Relaxed structures from a DFT study of the Σ11 (441)/(-2-25)[1-10] asymmetric tilt grain boundary in CsCl-type IrAl

They can include metastable forms and reference structures, such as a clean host or a free molecule. Learned potentials proposed many of the starting structures, and made any amorphous part.

One form of the boundary (48 Al and 48 Ir atoms), relaxed in r2SCAN:
96
Lattice="4.2336 0 0 2.1168 12.1601 0.0034 0 -1.0274 26.2147" pbc="T T T"
Al 0 0 0
Ir 4.234 10.696 0.238
Al 2.117 9.234 0.516
Ir 4.234 7.755 0.747
Al 2.117 6.285 1.059
Ir 4.234 4.792 1.269
Al 2.117 3.292 1.608
Ir 4.234 1.828 1.826
Al 2.117 0.355 2.144
Ir 2.117 11.062 2.318
Al 4.234 9.606 2.596
Ir 2.117 8.142 2.826
Al 4.234 6.697 3.075
Ir 2.117 5.177 3.318
Al 4.234 3.701 3.575
Ir 2.117 2.165 3.921
Al 4.234 0.645 4.278
Ir 4.234 11.344 4.445
Ir 4.234 8.528 4.899
Ir 4.234 5.568 5.282
Al 2.117 7.054 5.263
Al 2.117 10.056 5.299
Ir 4.234 2.655 5.81
Al 2.117 4.121 5.926
Al 2.117 0.908 6.519
Ir 4.234 10.393 7.042
Al 4.234 7.602 7.243
Ir 4.234 5.008 7.779
Ir 4.234 0.048 8.136
Al 4.234 2.516 8.148
Al 2.117 9.534 8.206
Ir 2.117 6.946 8.629
Al 2.117 4.324 8.937
Ir 2.117 1.764 9.308
Al 4.234 11.367 9.355
Ir 4.234 8.779 9.613
Al 4.234 6.176 9.955
Ir 4.234 3.58 10.375
Al 4.234 0.976 10.525
Ir 2.117 10.579 10.699
Al 2.117 7.996 10.908
Ir 2.117 5.398 11.318
Al 2.117 2.81 11.608
Ir 2.117 0.223 11.833
Al 4.234 9.829 11.987
Ir 4.234 7.261 12.258
Al 4.234 4.657 12.636
Ir 4.234 2.058 12.92
Al 4.234 -0.51 13.107
Ir 2.117 9.082 13.295
Al 2.117 6.482 13.579
Ir 2.117 3.879 13.957
Al 2.117 1.311 14.228
Ir 4.234 10.917 14.382
Al 4.234 8.33 14.607
Ir 4.234 5.742 14.897
Al 4.234 3.144 15.307
Ir 4.234 0.561 15.516
Al 2.117 10.164 15.69
Ir 2.117 7.56 15.84
Al 2.117 4.964 16.26
Ir 2.117 2.361 16.602
Al 2.117 -0.227 16.86
Ir 4.234 9.376 16.907
Al 4.234 6.816 17.278
Ir 4.234 4.194 17.586
Al 4.234 1.606 18.009
Al 2.117 8.624 18.067
Ir 2.117 11.092 18.079
Ir 2.117 6.132 18.436
Al 2.117 3.538 18.972
Ir 2.117 0.747 19.173
Al 4.234 10.232 19.696
Al 4.234 7.019 20.289
Ir 2.117 8.485 20.404
Al 4.234 1.084 20.916
Ir 2.117 5.572 20.933
Al 4.234 4.086 20.952
Ir 2.117 2.612 21.316
Ir 2.117 -0.204 21.77
Al 2.117 10.495 21.937
Ir 4.234 8.975 22.294
Al 2.117 7.439 22.64
Ir 4.234 5.963 22.897
Al 2.117 4.443 23.14
Ir 4.234 2.998 23.389
Al 2.117 1.534 23.619
Ir 4.234 0.078 23.897
Al 4.234 10.785 24.071
Ir 2.117 9.312 24.389
Al 4.234 7.848 24.607
Ir 2.117 6.348 24.946
Al 4.234 4.855 25.156
Ir 2.117 3.385 25.468
Al 4.234 1.906 25.699
Ir 2.117 0.444 25.977

One form of the boundary (48 Al and 48 Ir atoms), relaxed in r2SCAN:
96
Lattice="4.2336 0 0 2.1168 12.1601 -0.0027 2.1168 -5.5683 26.0089" pbc="T T T"
Al 2.117 0 0
Ir 2.117 10.677 0.27
Al 4.234 9.185 0.562
Ir 2.117 7.731 0.799
Al 4.234 6.263 1.093
Ir 2.117 4.809 1.257
Al 4.234 3.328 1.58
Ir 2.117 1.868 1.75
Al 4.234 0.379 2.107
Ir 4.234 11.031 2.314
Al 2.117 9.584 2.682
Ir 4.234 8.116 2.882
Al 2.117 6.642 3.198
Ir 4.234 5.168 3.377
Al 2.117 3.736 3.528
Al 2.117 0.743 3.943
Ir 4.234 2.247 3.936
Ir 4.234 -0.742 4.398
Al 4.234 9.964 4.94
Ir 2.117 8.463 4.982
Al 4.234 6.99 5.282
Ir 2.117 5.387 5.465
Al 2.117 2.617 5.821
Ir 2.117 0.056 6.198
Al 4.234 4.5 6.64
Ir 4.234 1.898 7.045
Al 4.234 -0.824 7.115
Ir 6.35 8.836 7.532
Al 2.117 6.351 7.757
Ir 2.117 3.787 8.052
Al 2.117 1.162 8.37
Ir 2.117 -1.474 8.653
Al 4.234 8.116 8.711
Ir 4.234 5.572 9.114
Al 4.234 2.988 9.31
Ir 4.234 0.388 9.624
Al 6.35 9.94 9.846
Ir 6.35 7.375 10.174
Al 2.117 4.818 10.397
Ir 2.117 2.24 10.658
Al 2.117 -0.384 10.895
Ir 4.234 9.189 11.199
Al 4.234 6.629 11.438
Ir 4.234 4.041 11.716
Al 4.234 1.46 11.94
Ir 4.234 -1.118 12.211
Al 6.35 8.459 12.489
Ir 6.35 5.866 12.768
Al 2.117 3.293 13.004
Ir 2.117 0.72 13.24
Al 2.117 -1.873 13.519
Ir 4.234 7.704 13.797
Al 4.234 5.126 14.068
Ir 4.234 2.545 14.292
Al 4.234 -0.043 14.57
Ir 4.234 -2.603 14.809
Al 6.35 6.97 15.112
Ir 6.35 4.346 15.349
Al 6.35 1.768 15.611
Ir 2.117 -0.789 15.834
Al 2.117 -3.354 16.161
Ir 4.234 6.198 16.384
Al 4.234 3.598 16.698
Ir 4.234 1.014 16.894
Al 4.234 -1.53 17.297
Ir 6.35 8.06 17.355
Al 6.35 5.424 17.638
Ir 6.35 2.799 17.955
Al 6.35 0.235 18.251
Ir 2.117 -2.25 18.476
Al 4.234 7.41 18.892
Ir 4.234 4.688 18.963
Al 4.234 2.086 19.368
Ir 6.35 6.53 19.81
Al 6.35 3.969 20.187
Ir 6.35 1.199 20.542
Al 4.234 -0.404 20.726
Ir 6.35 -1.877 21.025
Al 4.234 -3.378 21.067
Ir 4.234 7.328 21.61
Ir 4.234 4.339 22.072
Al 6.35 5.843 22.065
Al 6.35 2.85 22.48
Ir 4.234 1.418 22.631
Al 6.35 -0.056 22.81
Ir 4.234 -1.53 23.126
Al 6.35 -2.998 23.325
Ir 4.234 -4.445 23.694
Al 4.234 6.207 23.901
Ir 6.35 4.718 24.258
Al 4.234 3.258 24.427
Ir 6.35 1.777 24.75
Al 4.234 0.323 24.914
Ir 6.35 -1.145 25.209
Al 4.234 -2.599 25.446
Ir 6.35 -4.091 25.737

One form of the boundary (49 Al and 49 Ir atoms), relaxed in r2SCAN:
98
Lattice="4.2336 0 0 2.1168 12.1601 -0.0034 0 3.9133 26.5508" pbc="T T T"
Ir 1.058 6.08 0
Al 3.175 4.571 0.293
Ir 1.058 3.112 0.517
Al 3.175 1.632 0.791
Ir 1.058 0.194 1.038
Al 5.292 10.893 1.342
Ir 3.175 9.422 1.526
Al 5.292 7.93 1.84
Ir 3.175 6.468 2.023
Al 1.058 4.959 2.401
Ir 3.175 3.467 2.554
Al 1.058 2.051 2.98
Ir 3.175 0.566 3.103
Al 3.175 11.269 3.433
Ir 5.292 9.77 3.625
Al 3.175 8.341 3.773
Al 3.175 5.288 4.206
Ir 5.292 6.859 4.217
Ir 1.058 3.863 4.704
Ir 1.058 0.928 5.22
Al 5.292 11.612 5.439
Ir 3.175 10.013 5.708
Al 3.175 7.297 6.076
Al 3.175 2.215 6.185
Ir 3.175 4.746 6.489
Al 5.292 9.203 6.905
Ir 1.058 6.609 7.319
Al 1.058 3.948 7.439
Ir 1.058 1.451 7.856
Al 3.175 11.1 7.953
Ir 3.175 8.506 8.318
Al 3.175 5.892 8.646
Ir 3.175 3.254 8.938
Al 5.292 12.829 8.979
Ir 5.292 10.302 9.359
Al 5.292 7.722 9.581
Ir 1.058 5.125 9.916
Al 1.058 2.526 10.146
Ir 3.175 12.11 10.427
Al 3.175 9.554 10.648
Ir 3.175 6.976 10.937
Al 3.175 4.362 11.189
Ir 3.175 1.769 11.475
Al 5.292 11.361 11.689
Ir 5.292 8.779 11.981
Al 1.058 6.204 12.226
Ir 1.058 3.624 12.499
Al 3.175 13.195 12.751
Ir 3.175 10.606 13.02
Al 3.175 8.033 13.276
Ir 3.175 5.46 13.531
Al 3.175 2.871 13.801
Ir 5.292 12.442 14.053
Al 5.292 9.862 14.325
Ir 1.058 7.287 14.571
Al 1.058 4.705 14.863
Ir 3.175 14.297 15.077
Al 3.175 11.704 15.363
Ir 3.175 9.09 15.614
Al 3.175 6.512 15.904
Ir 3.175 3.956 16.125
Al 5.292 13.54 16.406
Ir 5.292 10.941 16.636
Al 1.058 8.344 16.971
Ir 1.058 5.764 17.193
Al 1.058 3.237 17.573
Ir 3.175 12.812 17.614
Al 3.175 10.174 17.906
Ir 3.175 7.56 18.234
Al 3.175 4.966 18.599
Ir 5.292 14.615 18.696
Al 5.292 12.118 19.112
Ir 5.292 9.457 19.233
Al 1.058 6.863 19.647
Ir 3.175 11.32 20.063
Al 3.175 13.852 20.366
Al 3.175 8.769 20.476
Ir 3.175 6.053 20.844
Al 1.058 4.454 21.113
Ir 5.292 15.138 21.332
Ir 5.292 12.203 21.848
Ir 1.058 9.207 22.334
Al 3.175 10.778 22.346
Al 3.175 7.725 22.779
Ir 1.058 6.296 22.927
Al 3.175 4.797 23.119
Ir 3.175 15.501 23.449
Al 5.292 14.015 23.572
Ir 3.175 12.599 23.998
Al 5.292 11.107 24.151
Ir 3.175 9.598 24.529
Al 1.058 8.137 24.712
Ir 3.175 6.644 25.026
Al 1.058 5.173 25.21
Ir 5.292 15.872 25.514
Al 3.175 14.434 25.761
Ir 5.292 12.954 26.035
Al 3.175 11.495 26.259

One form of the boundary (94 Al and 94 Ir atoms), relaxed in r2SCAN:
188
Lattice="8.4672 0 -0.0006 2.1168 12.1601 0.0025 2.1201 -4.1959 25.5868" pbc="T T T"
Al 6.348 0 0.007
Ir 2.116 10.709 0.232
Ir 6.351 10.708 0.232
Al 4.233 9.246 0.478
Al 8.467 9.262 0.495
Ir 2.116 7.766 0.729
Ir 6.351 7.764 0.73
Al 4.235 6.275 1.06
Al 8.466 6.273 1.067
Ir 2.117 4.801 1.244
Ir 6.35 4.792 1.258
Al 4.23 3.265 1.628
Al 8.471 3.266 1.628
Ir 2.118 1.805 1.838
Ir 6.35 1.803 1.848
Al 4.234 0.349 2.241
Al 8.467 0.352 2.24
Ir 4.235 11.039 2.307
Ir 8.466 11.068 2.348
Al 2.113 9.618 2.619
Al 6.354 9.612 2.624
Ir 4.234 8.147 2.752
Ir 8.466 8.152 2.757
Al 2.118 6.695 3.063
Al 6.349 6.689 3.063
Ir 4.237 5.179 3.317
Ir 8.464 5.181 3.318
Al 6.35 3.736 3.486
Al 2.117 3.767 3.467
Ir 4.142 2.194 4.012
Ir 8.558 2.203 4.01
Al 2.118 0.575 4.231
Al 6.348 0.658 4.34
Ir 6.349 11.285 4.586
Ir 10.584 11.311 4.577
Ir 2.116 8.519 4.854
Ir 6.349 8.493 4.864
Al 4.225 7.149 5.05
Al 8.475 7.15 5.054
Ir 2.117 5.589 5.319
Ir 6.351 5.586 5.326
Ir 6.351 2.863 5.656
Al 4.232 10.116 5.694
Al 8.469 10.124 5.697
Al 2.119 2.998 5.794
Al 4.232 4.962 6.528
Al 8.469 4.961 6.529
Al 4.198 0.047 6.944
Al 8.507 0.042 6.943
Ir 4.222 2.52 7.016
Ir 8.481 2.518 7.013
Ir 6.354 9.714 7.277
Ir 10.582 9.708 7.276
Al 2.117 7.071 7.374
Al 6.351 7.091 7.364
Ir 6.35 4.441 7.944
Ir 2.117 4.394 7.962
Al 2.118 1.722 8.131
Al 6.352 1.749 8.119
Ir 2.118 -0.748 8.422
Ir 6.351 -0.731 8.402
Al 4.234 8.826 8.44
Al 8.468 8.831 8.44
Ir 4.233 6.292 8.834
Ir 8.468 6.293 8.834
Al 4.238 3.681 9.204
Al 8.463 3.681 9.203
Ir 4.228 1.066 9.481
Ir 8.474 1.066 9.48
Al 4.241 -1.499 9.644
Al 8.462 -1.499 9.643
Ir 6.352 8.101 9.854
Ir 10.584 8.099 9.854
Al 2.117 5.532 10.167
Al 6.351 5.528 10.167
Ir 2.117 2.904 10.504
Ir 6.351 2.897 10.495
Al 2.117 0.3 10.725
Al 6.351 0.299 10.714
Ir 4.233 9.881 10.98
Ir 8.469 9.88 10.979
Al 4.234 7.335 11.165
Al 8.468 7.334 11.165
Ir 4.235 4.748 11.507
Ir 8.467 4.747 11.506
Al 4.234 2.14 11.771
Al 8.468 2.139 11.77
Ir 4.236 -0.434 12.029
Ir 8.466 -0.433 12.029
Al 6.351 9.154 12.247
Al 10.585 9.153 12.247
Ir 6.351 6.587 12.497
Ir 10.584 6.587 12.497
Al 6.351 3.985 12.794
Al 10.585 3.985 12.793
Ir 2.118 1.382 13.091
Ir 6.351 1.382 13.091
Al 2.117 -1.184 13.341
Al 6.352 -1.185 13.341
Ir 4.236 8.403 13.559
Ir 8.466 8.403 13.559
Al 4.234 5.83 13.818
Al 8.468 5.83 13.817
Ir 4.236 3.222 14.082
Ir 8.467 3.222 14.081
Al 4.235 0.636 14.423
Al 8.468 0.635 14.423
Ir 4.233 -1.911 14.609
Ir 8.469 -1.911 14.608
Al 6.351 7.671 14.874
Al 10.585 7.67 14.863
Ir 6.351 5.073 15.092
Ir 10.585 5.066 15.084
Al 6.351 2.442 15.42
Al 10.585 2.438 15.421
Ir 2.119 -0.129 15.734
Ir 6.351 -0.131 15.734
Al 4.24 9.469 15.945
Al 8.462 9.468 15.944
Ir 4.228 6.904 16.108
Ir 8.474 6.904 16.107
Al 4.239 4.289 16.385
Al 8.464 4.289 16.383
Ir 4.234 1.677 16.754
Ir 8.469 1.677 16.753
Al 4.234 -0.861 17.148
Al 8.469 -0.857 17.148
Ir 6.351 8.7 17.186
Ir 10.585 8.718 17.166
Al 6.351 6.221 17.469
Al 10.585 6.247 17.457
Ir 6.352 3.529 17.644
Ir 10.585 3.576 17.626
Al 6.351 0.879 18.224
Al 10.585 0.899 18.214
Ir 2.12 -1.739 18.312
Ir 6.348 -1.744 18.311
Ir 8.48 5.45 18.572
Ir 4.221 5.451 18.575
Al 4.195 7.928 18.645
Al 8.504 7.922 18.644
Al 4.233 3.008 19.059
Al 8.47 3.008 19.06
Al 10.584 4.972 19.794
Al 4.234 -2.155 19.891
Al 8.47 -2.146 19.894
Ir 6.351 5.106 19.932
Ir 6.351 2.384 20.262
Ir 10.585 2.381 20.269
Al 4.227 0.82 20.534
Al 8.478 0.821 20.538
Ir 6.354 -0.523 20.724
Ir 10.586 -0.549 20.734
Ir 2.118 -3.341 21.011
Ir 6.354 -3.316 21.002
Al 6.354 7.312 21.248
Al 10.584 7.395 21.357
Ir 4.144 5.767 21.578
Ir 8.56 5.775 21.576
Al 6.352 4.234 22.102
Al 10.585 4.203 22.121
Ir 4.238 2.788 22.27
Ir 8.465 2.791 22.271
Al 6.353 1.28 22.525
Al 10.585 1.275 22.525
Ir 4.236 -0.182 22.831
Ir 8.468 -0.177 22.836
Al 6.349 -1.642 22.963
Al 10.589 -1.648 22.969
Ir 4.236 -3.098 23.24
Ir 8.468 -3.069 23.281
Al 4.235 7.618 23.348
Al 8.468 7.621 23.346
Ir 6.352 6.167 23.74
Ir 10.585 6.164 23.75
Al 4.231 4.704 23.96
Al 8.472 4.704 23.96
Ir 6.352 3.178 24.33
Ir 10.585 3.169 24.344
Al 4.236 1.696 24.521
Al 8.467 1.694 24.528
Ir 6.351 0.206 24.858
Ir 10.587 0.204 24.859
Al 4.235 -1.292 25.093
Al 8.469 -1.277 25.11
Ir 6.352 -2.738 25.355
Ir 10.586 -2.74 25.356
Al 4.238 -4.19 25.578
